Relaxed structures from a DFT study of interstitial H in amorphous In-Ga oxide (In:Ga = 2:1)

They can include metastable forms and reference structures, such as a clean host or a free molecule. Learned potentials proposed many of the starting structures, and made any amorphous part.

A periodic cell (Ga24HIn48O108, charge -1), relaxed in r2SCAN:
181
Lattice="13.1454 0 0 0 13.1454 0 0 0 13.1454" pbc="T T T"
Ga 4.913 2.692 0.062
Ga 10.874 2.711 0.174
O 11.946 5.987 0.32
O 4.697 6.575 0.405
O 9.69 8.082 0.468
O 11.149 10.823 0.602
O 3.17 11.735 0.582
In 12.068 12.759 0.641
O 7.128 5.395 0.839
O 2.261 8.667 0.765
O 5.684 12.581 0.812
O 8.884 12.89 0.769
O 1.582 5.706 0.891
O 7.264 9.763 0.946
In 9.074 10.843 0.945
O 0.65 0.934 1.019
O 3.791 1.278 0.952
O 6.484 2.253 0.985
O 9.194 2.351 1.015
In 7.754 7.514 1.069
O 3.937 3.954 1.247
In 5.294 10.688 1.422
In 13.134 4.513 1.464
Ga 12.427 9.79 1.694
O 0.86 10.902 1.793
In 10.85 6.855 1.852
O 11.56 3.099 1.972
In 7.943 3.79 1.997
In 2.299 13.065 1.952
O 12.78 7.968 2.115
In 5.309 5.668 2.247
In 5.438 0.93 2.413
O 4.281 9.261 2.447
O 11.428 0.084 2.594
In 9.188 0.73 2.592
O 9.32 5.448 2.576
Ga 2.999 3.695 2.808
O 6.656 7.287 2.793
In 2.245 9.541 2.787
In 12.894 1.692 2.909
O 1.202 3.35 2.901
O 9.224 11.42 2.97
O 6.294 4.121 3.233
O 12.186 5.551 3.182
O 9.914 8.059 3.289
O 11.772 10.222 3.422
O 3.917 12.773 3.425
O 7.139 0.654 3.535
O 8.986 2.732 3.641
O 3.697 5.221 3.63
O 6.119 10.976 3.58
Ga 0.243 6.901 3.736
O 1.296 0.459 3.756
O 4.023 2.389 3.759
In 10.591 4.091 3.77
O 1.845 7.887 3.933
Ga 10.88 11.826 3.959
In 5.635 8.762 4.056
In 8.52 6.848 4.303
O 1.506 10.623 4.538
O 12.045 2.626 4.642
Ga 10.847 8.97 4.615
In 8.018 10.876 4.552
Ga 4.685 11.576 4.639
O 9.704 0.23 4.68
O 1.252 5.664 4.863
O 7.593 8.778 4.886
Ga 0.797 12.236 4.949
In 5.235 3.805 4.971
O 4.705 7.222 5.039
Ga 2.963 6.496 5.058
O 12.402 7.839 5.11
In 8.025 1.604 5.183
O 4.22 9.935 5.248
In 3.201 1.172 5.276
O 12.167 12.455 5.334
In 0.42 3.886 5.42
O 9.848 5.284 5.383
O 10.099 10.59 5.354
O 7.165 5.817 5.463
In 1.014 9.021 5.806
In 11.15 1.113 5.986
O 9.856 7.987 6.047
O 6.866 3.104 6.133
O 4.441 12.653 6.147
O 1.899 2.721 6.287
O 4.158 5.169 6.306
Ga 5.723 6.411 6.448
O 1.779 13.019 6.36
In 11.283 6.505 6.479
O 7.338 10.828 6.512
O 4.507 2.283 6.586
O 2.439 7.688 6.567
O 9.578 2.456 6.682
In 8.277 4.518 6.777
O 12.317 4.754 6.83
O 7.351 0.631 6.969
O 12.597 9.945 7.032
In 8.211 8.948 7.069
In 3.983 9.047 7.13
In 10.887 11.14 7.241
O 5.941 8.113 7.27
O 12.41 1.91 7.444
Ga 3.119 11.985 7.437
O 2.104 10.377 7.478
In 3.3 3.837 7.639
Ga 6.071 2.042 7.744
In 6.309 12.081 7.728
O 10.301 13.087 7.693
In 1.105 1.302 7.938
O 6.521 5.413 7.914
Ga 8.921 1.248 8.058
In 11.299 3.535 8.232
O 4.548 10.974 8.205
O 9.57 4.792 8.406
O 9.469 10.184 8.415
O 11.237 6.976 8.532
Ga 0.584 10.072 8.508
O 7.624 2.449 8.789
O 8.23 7.626 8.771
O 2.552 13.117 8.841
O 2.214 5.293 8.925
O 5.444 0.596 8.979
O 4.907 3.235 9.002
O 2.204 2.666 9.08
Ga 9.549 6.454 9.202
O 0.68 8.373 9.194
O 3.88 8.41 9.191
In 6.171 7.686 9.314
O 10.134 2.035 9.446
Ga 5.974 4.641 9.487
O 7.636 12.266 9.474
O 12.914 11.294 9.561
In 2.339 7.177 9.725
O 12.556 4.01 9.859
Ga 1.238 4.103 9.941
Ga 12.283 7.621 9.884
O 6.246 9.643 10.006
Ga 8.983 11.044 9.969
In 3.824 1.564 10.063
O 0.167 1.047 10.243
O 5.221 6.172 10.31
In 4.201 10.241 10.26
In 11.297 0.621 10.384
In 1.375 12.407 10.499
O 7.404 4.639 10.643
Ga 6.24 12.941 10.604
In 8.566 2.947 10.685
O 10.434 11.944 10.734
O 11.162 8.758 10.792
O 2.222 10.499 10.892
O 9.969 6.42 10.988
O 0.04 6.492 11.046
O 4.631 12.099 11.084
O 8.896 9.875 11.491
In 11.874 10.542 11.475
O 2.548 0.702 11.644
O 1.954 3.689 11.589
In 11.657 5.047 11.555
O 5.233 1.314 11.729
Ga 9.588 8.092 11.725
O 2.675 7.079 11.8
O 10.114 3.723 11.946
O 4.847 4.076 11.986
In 6.845 9.68 11.958
O 7.145 11.984 12.024
In 6.302 5.69 12.111
O 7.431 7.584 12.086
In 0.845 1.935 12.186
O 0.147 11.958 12.248
O 11.341 1.069 12.499
O 4.77 9.521 12.562
In 3.103 5.09 12.705
Ga 4.141 13.056 12.684
In 7.968 1.21 12.767
O 12.668 3.431 12.801
O 13.009 9.253 12.862
In 1.65 10.476 12.921
H 6.635 12.208 12.869
Ga 3.764 8.06 13.049
In 0.585 7.296 13.075

A periodic cell (Ga24HIn48O108, charge -1), relaxed in HSE06:
181
Lattice="13.1454 0 0 0 13.1454 0 0 0 13.1454" pbc="T T T"
Ga 4.907 2.694 0.077
Ga 10.864 2.712 0.191
O 11.934 5.966 0.317
O 4.671 6.565 0.404
O 9.679 8.018 0.453
O 11.113 10.835 0.602
O 3.128 11.764 0.586
O 2.259 8.671 0.747
In 12.104 12.747 0.662
O 7.11 5.396 0.847
O 5.661 12.541 0.816
O 8.776 12.931 0.842
O 1.553 5.71 0.853
O 7.299 9.778 0.935
O 0.663 0.94 1.005
O 3.816 1.269 0.961
O 6.471 2.254 1.001
O 9.177 2.4 1.038
In 9.055 10.91 0.993
In 7.745 7.509 1.058
O 3.915 3.945 1.242
In 5.311 10.645 1.41
In 13.128 4.511 1.452
Ga 12.398 9.78 1.681
In 10.836 6.837 1.845
O 0.828 10.869 1.787
In 2.333 13.118 1.948
O 11.559 3.1 1.981
In 7.925 3.817 2.028
O 12.745 7.96 2.106
In 5.293 5.696 2.249
In 5.477 0.88 2.391
O 4.252 9.319 2.499
O 11.429 0.095 2.583
In 9.198 0.783 2.61
O 9.312 5.452 2.591
Ga 2.992 3.72 2.814
O 6.631 7.321 2.765
In 2.214 9.538 2.766
In 12.9 1.704 2.902
O 1.202 3.35 2.852
O 9.219 11.426 3.005
O 6.274 4.165 3.245
O 12.177 5.549 3.167
O 9.913 8.048 3.285
O 11.751 10.224 3.409
O 7.147 0.696 3.547
O 3.937 12.819 3.46
O 3.657 5.279 3.579
O 6.131 10.98 3.59
O 1.288 0.451 3.715
O 8.984 2.759 3.661
Ga 0.219 6.899 3.731
O 4.002 2.436 3.792
In 10.597 4.097 3.771
O 1.816 7.889 3.907
Ga 10.882 11.839 3.957
In 5.623 8.762 4.07
In 8.529 6.854 4.305
O 1.506 10.621 4.53
O 12.072 2.64 4.644
Ga 10.844 8.973 4.598
In 8.017 10.847 4.562
Ga 4.696 11.577 4.64
O 9.732 0.269 4.663
O 1.238 5.661 4.852
O 7.582 8.769 4.891
Ga 0.812 12.245 4.922
In 5.257 3.781 4.98
Ga 2.948 6.517 5.008
O 4.702 7.213 5.029
O 12.395 7.843 5.111
In 8.047 1.601 5.199
In 3.252 1.172 5.279
O 4.256 9.945 5.28
O 12.185 12.47 5.308
O 9.861 5.287 5.38
O 10.108 10.593 5.352
In 0.423 3.898 5.454
O 7.188 5.837 5.47
In 1.001 9.034 5.792
In 11.174 1.117 5.984
O 9.856 7.987 6.033
O 6.893 3.099 6.133
O 4.458 12.644 6.156
O 1.918 2.74 6.294
O 4.182 5.136 6.281
O 1.813 13.038 6.319
Ga 5.721 6.397 6.436
In 11.279 6.505 6.476
O 2.43 7.709 6.521
O 7.353 10.814 6.523
O 4.532 2.273 6.6
O 9.602 2.451 6.688
In 8.287 4.527 6.763
O 12.307 4.756 6.839
O 7.358 0.624 6.974
O 12.609 9.968 7.033
In 8.229 8.942 7.065
In 3.968 9.04 7.133
In 10.886 11.136 7.229
O 5.902 8.084 7.278
Ga 3.125 11.985 7.434
O 12.434 1.904 7.451
O 2.106 10.385 7.474
In 3.332 3.836 7.643
O 10.296 13.076 7.634
In 6.316 12.07 7.726
Ga 6.092 2.026 7.756
In 1.145 1.321 7.884
O 6.53 5.383 7.895
Ga 8.948 1.242 8.049
In 11.308 3.524 8.238
O 4.55 10.979 8.209
O 9.586 4.798 8.38
O 9.484 10.178 8.399
O 11.232 6.998 8.516
Ga 0.595 10.066 8.508
O 8.216 7.611 8.739
O 7.646 2.416 8.799
O 2.518 13.114 8.825
O 2.227 5.285 8.925
O 5.452 0.586 8.991
O 4.921 3.228 9.006
O 2.222 2.655 9.076
Ga 9.552 6.458 9.181
O 0.681 8.363 9.19
O 3.844 8.416 9.186
In 6.166 7.685 9.305
O 10.151 2.01 9.451
Ga 6 4.633 9.477
O 7.617 12.218 9.477
O 12.946 11.273 9.585
In 2.331 7.168 9.723
O 12.567 4.028 9.847
Ga 1.249 4.089 9.93
Ga 12.277 7.621 9.878
O 6.199 9.608 10.035
Ga 8.995 11.028 9.954
In 3.846 1.557 10.065
In 4.186 10.247 10.244
O 0.143 1.053 10.345
O 5.255 6.162 10.296
In 11.28 0.648 10.49
In 1.364 12.425 10.509
Ga 6.247 12.918 10.612
In 8.569 2.923 10.689
O 7.397 4.601 10.662
O 10.446 11.938 10.708
O 11.178 8.763 10.799
O 2.238 10.533 10.92
O 9.977 6.425 10.961
O 0.016 6.5 11.054
O 4.646 12.079 11.095
O 8.878 9.83 11.432
In 11.878 10.547 11.465
O 2.571 0.71 11.63
O 1.948 3.702 11.587
In 11.662 5.033 11.554
O 5.239 1.3 11.738
Ga 9.61 8.086 11.721
O 2.683 7.07 11.781
O 10.136 3.697 11.924
O 4.839 4.075 12.001
In 6.853 9.664 11.957
O 7.155 11.97 12.03
In 6.296 5.674 12.113
O 7.392 7.57 12.105
In 0.887 1.95 12.202
O 0.134 11.948 12.256
O 11.242 1.029 12.579
O 4.795 9.509 12.62
In 3.098 5.09 12.712
Ga 4.144 13.04 12.681
In 7.962 1.254 12.798
O 12.662 3.401 12.807
O 12.995 9.254 12.865
In 1.635 10.482 12.93
H 6.649 12.191 12.866
Ga 3.754 8.05 13.03
In 0.557 7.299 13.07
